Hexagonal BeLa2P2S from first principles

BeLa2P2S was derived from BeLa2P2Se (P-6m2; itself a randomly generated crystal) by replacing Se by S.

Structure relaxed by PBE in the program VASP. Also run on that structure: G0W0@PBE (ABINIT). Relaxed separately: the machine-learned potential SevenNet-l3i5.

Computing times, on virtual CPUs of a shared server
Method | k-points | One run
PBE (VASP) | 7×7×3 | not given
HSE06@PBE (GPAW) | 4×4×2 | 5 min on 2 CPUs
G0W0@PBE (ABINIT) | 3×3×1 | not given
SevenNet-l3i5 | n/a | under 1 s on 1 CPU
One run is the wall time to compute the 6-atom cell from scratch, at fixed geometry with those k-points, plus any analysis of its bands, orbitals and charges, which differs between methods.

A machine-learned potential finds that this structure, once disturbed, distorts and gains at least 81 meV per atom. The G0W0@PBE k-mesh misses a band edge, which was reached by a step of 0.39 eV along the PBE bands. The formation energy's elemental references include orthorhombic P and the S8 molecule.

The crystal is hexagonal (P-6m2). Its primitive cell in JSON:
{"lattice_angstrom": [[4.402, 0.0, 0.0], [-2.201, 3.8122, 0.0], [0.0, 0.0, 10.4363]], "species": ["Be", "P", "P", "S", "La", "La"], "fractional": [[0.6667, 0.3333, 0.5], [0.6667, 0.3333, 0.31], [0.6667, 0.3333, 0.69], [0.0, 0.0, 0.0], [0.3333, 0.6667, 0.8131], [0.3333, 0.6667, 0.1869]]}

At 0 K, PBE finds a vibration that is very soft or unstable.

Property | Method and value
Band gap (eV) | PBE gives 1.28, G0W0@PBE gives 2.13
Formation energy (eV/atom) | PBE gives −1.065, SevenNet-l3i5 gives −1.091
Volume per atom (Å³) | PBE gives 29.19, SevenNet-l3i5 gives 29.22
Harmonic-mean electron mass (m_e) | PBE gives 0.804
Harmonic-mean hole mass (m_e) | PBE gives 0.86

In PBE the gap is indirect; the valence edge is mainly P p; the conduction edge is mainly La d.